Relaxed structures: Pnma CsPbBr3(010) on Pm-3m BaSnO3(100)

1 cell of CsPbBr3(010) on 4 of BaSnO3(100), with [100] along [010]; the film is strained by +3.9% and −2.2% in the plane and −0.6% along its normal. The learned potential PET-MAD placed the film on the substrate, for up to three pairs of terminations. DFT then relaxed up to 6 Å on each side of the interface, with the rest of the substrate held and the rest of the film rigid, and the same atoms of each slab alone.

The interface (20 Ba, 24 Br, 8 Cs, 60 O, 8 Pb and 20 Sn atoms), relaxed in r2SCAN+rVV10:
140
Lattice="8.2465 0 0 0 8.2465 0 0 0 56" pbc="T T F"
O 2.059 2.06 7.344
O 6.182 2.06 7.344
O 2.059 6.183 7.344
O 6.182 6.183 7.344
Ba 0.001 4.122 7.468
Ba 4.125 4.122 7.468
Ba 0.001 8.245 7.468
Ba 4.125 8.245 7.468
O 0 2.06 9.404
Sn 2.061 2.059 9.383
O 4.123 2.06 9.404
Sn 6.184 2.059 9.383
O 2.062 4.122 9.404
O 6.185 4.122 9.404
O 0 6.183 9.404
Sn 2.061 6.183 9.383
O 4.123 6.183 9.404
Sn 6.184 6.183 9.383
O 2.062 8.245 9.404
O 6.185 8.245 9.404
O 2.061 2.062 11.453
O 6.184 2.062 11.453
Ba 4.121 4.12 11.482
Ba 8.244 4.12 11.482
O 2.061 6.185 11.453
O 6.184 6.185 11.453
Ba 4.121 8.244 11.482
Ba 8.244 8.244 11.482
O 2.062 0 13.517
O 6.185 0 13.517
O 0 2.062 13.517
Sn 2.062 2.062 13.517
O 4.123 2.062 13.517
Sn 6.185 2.062 13.517
O 2.062 4.123 13.517
O 6.185 4.123 13.517
O 0 6.185 13.517
Sn 2.062 6.185 13.517
O 4.123 6.185 13.517
Sn 6.185 6.185 13.517
Ba 0 0 15.578
Ba 4.123 0 15.578
O 2.062 2.062 15.578
O 6.185 2.062 15.578
Ba 0 4.123 15.578
Ba 4.123 4.123 15.578
O 2.062 6.185 15.578
O 6.185 6.185 15.578
O 2.062 0 17.64
O 6.185 0 17.64
O 0 2.062 17.64
Sn 2.062 2.062 17.64
O 4.123 2.062 17.64
Sn 6.185 2.062 17.64
O 2.062 4.123 17.64
O 6.185 4.123 17.64
O 0 6.185 17.64
Sn 2.062 6.185 17.64
O 4.123 6.185 17.64
Sn 6.185 6.185 17.64
Ba 0 0 19.701
Ba 4.123 0 19.701
O 2.062 2.062 19.701
O 6.185 2.062 19.701
Ba 0 4.123 19.701
Ba 4.123 4.123 19.701
O 2.062 6.185 19.701
O 6.185 6.185 19.701
O 2.066 0 21.765
O 6.18 0 21.756
O 0 2.067 21.76
Sn 2.061 2.062 21.757
O 4.123 2.057 21.76
Sn 6.185 2.061 21.757
O 2.057 4.123 21.756
O 6.189 4.124 21.765
O 0 6.179 21.761
Sn 2.061 6.184 21.759
O 4.123 6.191 21.761
Sn 6.184 6.186 21.759
O 2.061 2.072 23.817
O 6.185 2.052 23.817
Ba 4.122 4.125 23.791
O 2.061 6.175 23.821
O 6.184 6.196 23.821
Ba 8.245 8.245 23.791
Ba 4.123 -0.001 23.856
Ba 0 4.124 23.856
O 0 1.975 25.84
O 4.123 2.149 25.84
O 6.102 4.128 25.833
O 1.978 8.242 25.832
Sn 2.061 2.058 25.86
Sn 6.184 2.066 25.86
O 2.145 4.126 25.866
O 4.123 6.102 25.859
Sn 2.061 6.187 25.869
Sn 6.184 6.183 25.869
O 0 6.269 25.86
O 6.268 8.244 25.866
Pb 8.232 0.002 27.649
Pb 4.108 4.122 27.65
Br 2.087 2.02 28.529
Br 6.209 2.103 28.53
Br 2.084 6.22 28.582
Br 6.207 6.152 28.582
Br 8.144 0.274 30.955
Br 4.014 3.853 30.955
Cs 4.337 0.055 31.102
Cs 0.213 4.069 31.098
Br 6.451 5.744 33.466
Br 2.329 6.634 33.483
Pb 8.071 0.005 33.889
Pb 3.946 4.127 33.89
Br 5.567 1.616 34.299
Br 1.435 2.531 34.304
Cs 3.419 0.136 36.815
Cs 7.535 3.986 36.815
Br 3.983 4.717 36.813
Br 8.064 7.651 36.812
Br 5.57 1.615 39.332
Br 1.442 2.52 39.316
Pb 8.074 0.004 39.736
Pb 3.951 4.126 39.737
Br 2.328 6.628 40.146
Br 6.454 5.742 40.154
Br 8.079 0.602 42.657
Br 3.918 3.535 42.658
Cs 0.358 4.269 42.656
Cs 4.477 8.115 42.656
Br 6.442 5.792 45.183
Br 2.322 6.6 45.187
Pb 8.088 0.002 45.675
Pb 3.962 4.149 45.676
Br 5.648 1.682 45.995
Br 1.524 2.463 46.008
Cs 3.536 8.196 48.25
Cs 7.65 4.192 48.256
Br 4.008 4.569 48.576
Br 8.13 7.819 48.573

The strained slab of Pnma CsPbBr3(010) alone (24 Br, 8 Cs and 8 Pb atoms), relaxed in r2SCAN+rVV10:
40
Lattice="8.2465 0 0 0 8.2465 0 0 0 34.56" pbc="T T F"
Br 5.725 1.67 6.939
Br 1.596 2.472 6.931
Pb 8.179 0.055 7.147
Pb 4.059 4.101 7.152
Br 6.363 5.942 7.728
Br 2.244 6.444 7.722
Br 8.133 0.573 9.958
Br 4.003 3.564 9.958
Cs 0.32 4.226 9.973
Cs 4.439 8.158 9.975
Br 6.479 5.75 12.52
Br 2.357 6.639 12.536
Pb 8.098 0.011 12.943
Pb 3.974 4.133 12.944
Br 5.595 1.621 13.353
Br 1.462 2.536 13.358
Cs 3.447 0.141 15.869
Cs 7.563 3.991 15.869
Br 4.011 4.723 15.867
Br 8.092 7.657 15.866
Br 5.598 1.621 18.386
Br 1.469 2.526 18.37
Pb 8.102 0.009 18.79
Pb 3.979 4.131 18.79
Br 6.481 5.747 19.207
Br 2.356 6.633 19.2
Br 8.107 0.608 21.71
Br 3.946 3.541 21.711
Cs 0.386 4.275 21.709
Cs 4.505 8.121 21.71
Br 6.47 5.797 24.236
Br 2.35 6.606 24.24
Pb 8.116 0.007 24.729
Pb 3.99 4.155 24.73
Br 5.676 1.688 25.048
Br 1.552 2.469 25.062
Cs 7.678 4.198 27.309
Cs 3.564 8.202 27.303
Br 4.036 4.575 27.63
Br 8.157 7.824 27.626

The interface (20 Ba, 24 Br, 8 Cs, 60 O, 8 Pb and 20 Sn atoms), relaxed in r2SCAN+rVV10:
140
Lattice="8.2465 0 0 0 8.2465 0 0 0 56" pbc="T T F"
Sn 2.06 2.06 7.098
O 4.122 2.059 7.079
Sn 6.183 2.06 7.098
O 8.245 2.059 7.079
O 2.064 4.122 7.079
O 6.187 4.122 7.079
Sn 2.06 6.184 7.098
O 4.122 6.182 7.079
Sn 6.183 6.184 7.098
O 8.245 6.182 7.079
O 2.064 8.245 7.079
O 6.187 8.245 7.079
O 2.062 2.061 9.124
O 6.185 2.061 9.124
Ba 4.122 4.12 9.071
Ba 8.245 4.12 9.071
O 2.062 6.184 9.124
O 6.185 6.184 9.124
Ba 4.122 8.243 9.071
Ba 8.245 8.243 9.071
O 0.001 2.061 11.18
Sn 2.062 2.06 11.186
O 4.124 2.061 11.18
Sn 6.186 2.06 11.186
O 2.064 4.122 11.181
O 6.187 4.122 11.181
O 0.001 6.184 11.18
Sn 2.062 6.183 11.186
O 4.124 6.184 11.18
Sn 6.186 6.183 11.186
O 2.064 8.245 11.181
O 6.187 8.245 11.181
Ba 0 0 13.241
Ba 4.123 0 13.241
O 2.062 2.062 13.241
O 6.185 2.062 13.241
Ba 0 4.123 13.241
Ba 4.123 4.123 13.241
O 2.062 6.185 13.241
O 6.185 6.185 13.241
O 2.062 0 15.302
O 6.185 0 15.302
O 0 2.062 15.302
Sn 2.062 2.062 15.302
O 4.123 2.062 15.302
Sn 6.185 2.062 15.302
O 2.062 4.123 15.302
O 6.185 4.123 15.302
O 0 6.185 15.302
Sn 2.062 6.185 15.302
O 4.123 6.185 15.302
Sn 6.185 6.185 15.302
Ba 0 0 17.364
Ba 4.123 0 17.364
O 2.062 2.062 17.364
O 6.185 2.062 17.364
Ba 0 4.123 17.364
Ba 4.123 4.123 17.364
O 2.062 6.185 17.364
O 6.185 6.185 17.364
O 2.062 0 19.426
O 6.185 0 19.426
O 0 2.062 19.426
Sn 2.062 2.062 19.426
O 4.123 2.062 19.426
Sn 6.185 2.062 19.426
O 2.062 4.123 19.426
O 6.185 4.123 19.426
O 0 6.185 19.426
Sn 2.062 6.185 19.426
O 4.123 6.185 19.426
Sn 6.185 6.185 19.426
Ba 0 0 21.469
Ba 4.123 0 21.469
O 2.061 2.061 21.496
O 6.186 2.061 21.474
Ba 0 4.123 21.467
Ba 4.123 4.123 21.467
O 2.062 6.185 21.474
O 6.184 6.186 21.496
O 6.184 0.019 23.535
O 4.141 2.06 23.531
O 8.228 2.059 23.535
O 2.06 4.141 23.531
O 6.184 4.106 23.531
O 0.017 6.188 23.531
O 4.105 6.187 23.535
O 2.061 8.229 23.534
Sn 2.062 2.059 23.563
Sn 6.184 2.06 23.551
Sn 2.061 6.187 23.551
Sn 6.185 6.188 23.563
Ba 8.245 0.002 25.492
Ba 4.121 4.125 25.468
Ba 8.244 4.122 25.468
Ba 4.121 8.245 25.492
O 2.065 2.056 25.555
O 6.188 6.19 25.556
O 6.182 2.059 25.692
O 2.059 6.188 25.692
Pb 6.162 2.062 28.188
Pb 2.038 6.182 28.19
Br 0.012 4.065 28.702
Br 4.133 4.175 28.703
Br 0.021 0.057 28.805
Br 4.144 8.184 28.805
Br 6.068 2.345 31.25
Br 1.941 5.899 31.249
Cs 2.238 2.095 31.312
Cs 6.356 6.143 31.306
Br 0.258 0.447 33.794
Br 4.379 7.804 33.777
Pb 5.999 2.065 34.2
Pb 1.875 6.187 34.201
Br 3.495 3.675 34.611
Br 7.609 4.59 34.615
Br 5.992 1.464 37.123
Cs 1.347 2.195 37.126
Cs 5.463 6.045 37.126
Br 1.911 6.776 37.124
Br 3.498 3.675 39.643
Br 7.617 4.579 39.627
Pb 6.003 2.063 40.048
Pb 1.879 6.185 40.048
Br 0.257 0.441 40.457
Br 4.382 7.801 40.465
Cs 2.406 1.928 42.968
Br 6.007 2.662 42.968
Br 1.847 5.594 42.969
Cs 6.533 6.329 42.967
Br 0.251 0.413 45.498
Br 4.371 7.851 45.494
Pb 6.016 2.061 45.986
Pb 1.89 6.209 45.987
Br 3.576 3.742 46.306
Br 7.699 4.522 46.319
Cs 1.465 2.009 48.561
Cs 5.578 6.252 48.567
Br 6.058 1.631 48.884
Br 1.937 6.628 48.887

The interface (20 Ba, 24 Br, 8 Cs, 60 O, 8 Pb and 20 Sn atoms), relaxed in r2SCAN+rVV10:
140
Lattice="8.2465 0 0 0 8.2465 0 0 0 56" pbc="T T F"
O 2.059 2.06 6.976
O 6.182 2.06 6.976
O 2.059 6.183 6.976
O 6.182 6.183 6.976
Ba 0.001 4.122 7.1
Ba 4.125 4.122 7.1
Ba 0.001 8.245 7.1
Ba 4.125 8.245 7.1
O 0 2.06 9.036
Sn 2.061 2.059 9.015
O 4.123 2.06 9.036
Sn 6.184 2.059 9.015
O 2.062 4.122 9.036
O 6.185 4.122 9.036
O 0 6.183 9.036
Sn 2.061 6.183 9.015
O 4.123 6.183 9.036
Sn 6.184 6.183 9.015
O 2.062 8.245 9.036
O 6.185 8.245 9.036
O 2.061 2.062 11.086
O 6.184 2.062 11.086
Ba 4.121 4.12 11.115
Ba 8.244 4.12 11.115
O 2.061 6.185 11.086
O 6.184 6.185 11.086
Ba 4.121 8.244 11.115
Ba 8.244 8.244 11.115
O 2.062 0 13.149
O 6.185 0 13.149
O 0 2.062 13.149
Sn 2.062 2.062 13.149
O 4.123 2.062 13.149
Sn 6.185 2.062 13.149
O 2.062 4.123 13.149
O 6.185 4.123 13.149
O 0 6.185 13.149
Sn 2.062 6.185 13.149
O 4.123 6.185 13.149
Sn 6.185 6.185 13.149
Ba 0 0 15.21
Ba 4.123 0 15.21
O 2.062 2.062 15.21
O 6.185 2.062 15.21
Ba 0 4.123 15.21
Ba 4.123 4.123 15.21
O 2.062 6.185 15.21
O 6.185 6.185 15.21
O 2.062 0 17.272
O 6.185 0 17.272
O 0 2.062 17.272
Sn 2.062 2.062 17.272
O 4.123 2.062 17.272
Sn 6.185 2.062 17.272
O 2.062 4.123 17.272
O 6.185 4.123 17.272
O 0 6.185 17.272
Sn 2.062 6.185 17.272
O 4.123 6.185 17.272
Sn 6.185 6.185 17.272
Ba 0 0 19.334
Ba 4.123 0 19.334
O 2.062 2.062 19.334
O 6.185 2.062 19.334
Ba 0 4.123 19.334
Ba 4.123 4.123 19.334
O 2.062 6.185 19.334
O 6.185 6.185 19.334
O 0.004 2.059 21.36
Sn 2.061 2.064 21.397
O 4.126 2.056 21.425
Sn 6.192 2.056 21.377
O 2.063 4.118 21.351
O 6.189 4.122 21.425
O 0.001 6.181 21.431
Sn 2.07 6.176 21.378
O 4.13 6.186 21.36
Sn 6.184 6.185 21.402
O 2.066 8.244 21.43
O 6.187 8.241 21.368
O 6.257 2.001 23.423
O 2.149 6.087 23.419
O 2.004 2.138 23.47
Ba 0.005 4.12 23.492
Ba 4.132 4.125 23.488
O 6.123 6.23 23.491
Ba 4.139 8.233 23.488
Ba 8.242 8.241 23.474
O 0.028 6.196 25.332
O 2.05 8.228 25.302
O 4.136 2.091 25.393
Sn 6.183 2.062 25.416
O 6.168 4.099 25.41
Sn 2.062 6.186 25.414
Sn 2.069 2.038 25.508
O 6.207 0.017 25.604
O 8.245 2.033 25.644
O 2.082 4.12 25.643
O 4.114 6.155 25.621
Sn 6.206 6.181 25.55
Br 2.849 1.015 28.232
Br 6.86 5.744 28.245
Cs 3.638 4.497 28.311
Cs 7.623 0.863 28.544
Br 5.526 2.589 30.919
Br 1.323 3.513 30.943
Pb 2.973 1.043 31.19
Pb 7.073 5.14 31.249
Br 4.634 6.792 31.606
Br 0.563 7.536 31.689
Cs 6.626 0.866 34.133
Br 3.074 1.597 34.131
Br 7.155 4.532 34.13
Cs 2.51 5.263 34.133
Br 4.661 6.742 36.65
Br 0.532 7.647 36.634
Pb 3.042 1.006 37.055
Pb 7.165 5.131 37.054
Br 5.544 2.622 37.472
Br 1.419 3.508 37.464
Br 3.009 0.415 39.976
Cs 7.695 1.15 39.974
Cs 3.568 4.996 39.974
Br 7.17 5.73 39.975
Br 5.542 2.625 42.473
Br 1.42 3.514 42.489
Pb 3.037 1.008 42.897
Pb 7.162 5.133 42.896
Br 4.658 6.743 43.306
Br 0.525 7.658 43.311
Cs 6.688 0.919 45.871
Br 3.009 1.578 45.88
Br 7.12 4.574 45.88
Cs 2.577 5.23 45.87
Br 4.762 6.945 48.124
Br 0.64 7.449 48.113
Pb 2.947 1.061 48.691
Pb 7.068 5.104 48.687
Br 5.402 2.678 48.898
Br 1.285 3.478 48.899

The strained slab of Pnma CsPbBr3(010) alone (24 Br, 8 Cs and 8 Pb atoms), relaxed in r2SCAN+rVV10:
40
Lattice="8.2465 0 0 0 8.2465 0 0 0 34.56" pbc="T T F"
Br 3.075 0.479 6.944
Br 7.199 5.47 6.943
Cs 7.677 0.827 7.329
Cs 3.55 5.12 7.325
Br 5.55 2.615 9.517
Br 1.425 3.34 9.526
Pb 3.136 0.909 9.854
Pb 7.258 5.045 9.854
Br 4.809 6.723 10.335
Br 0.687 7.475 10.345
Cs 6.743 0.781 12.856
Br 3.191 1.512 12.854
Br 7.272 4.446 12.853
Cs 2.627 5.177 12.856
Br 4.778 6.657 15.373
Br 0.65 7.561 15.357
Pb 3.159 0.921 15.778
Pb 7.282 5.045 15.778
Br 5.662 2.537 16.195
Br 1.536 3.423 16.187
Br 3.126 0.33 18.699
Cs 7.812 1.065 18.697
Cs 3.686 4.91 18.698
Br 7.287 5.644 18.698
Br 5.659 2.539 21.196
Br 1.537 3.429 21.212
Pb 3.154 0.922 21.62
Pb 7.279 5.047 21.619
Br 4.775 6.657 22.029
Br 0.643 7.572 22.034
Cs 6.806 0.834 24.594
Br 3.126 1.492 24.603
Br 7.238 4.488 24.603
Cs 2.694 5.144 24.593
Br 4.88 6.86 26.848
Br 0.757 7.364 26.836
Pb 3.065 0.976 27.414
Pb 7.185 5.019 27.41
Br 5.519 2.592 27.621
Br 1.402 3.392 27.622
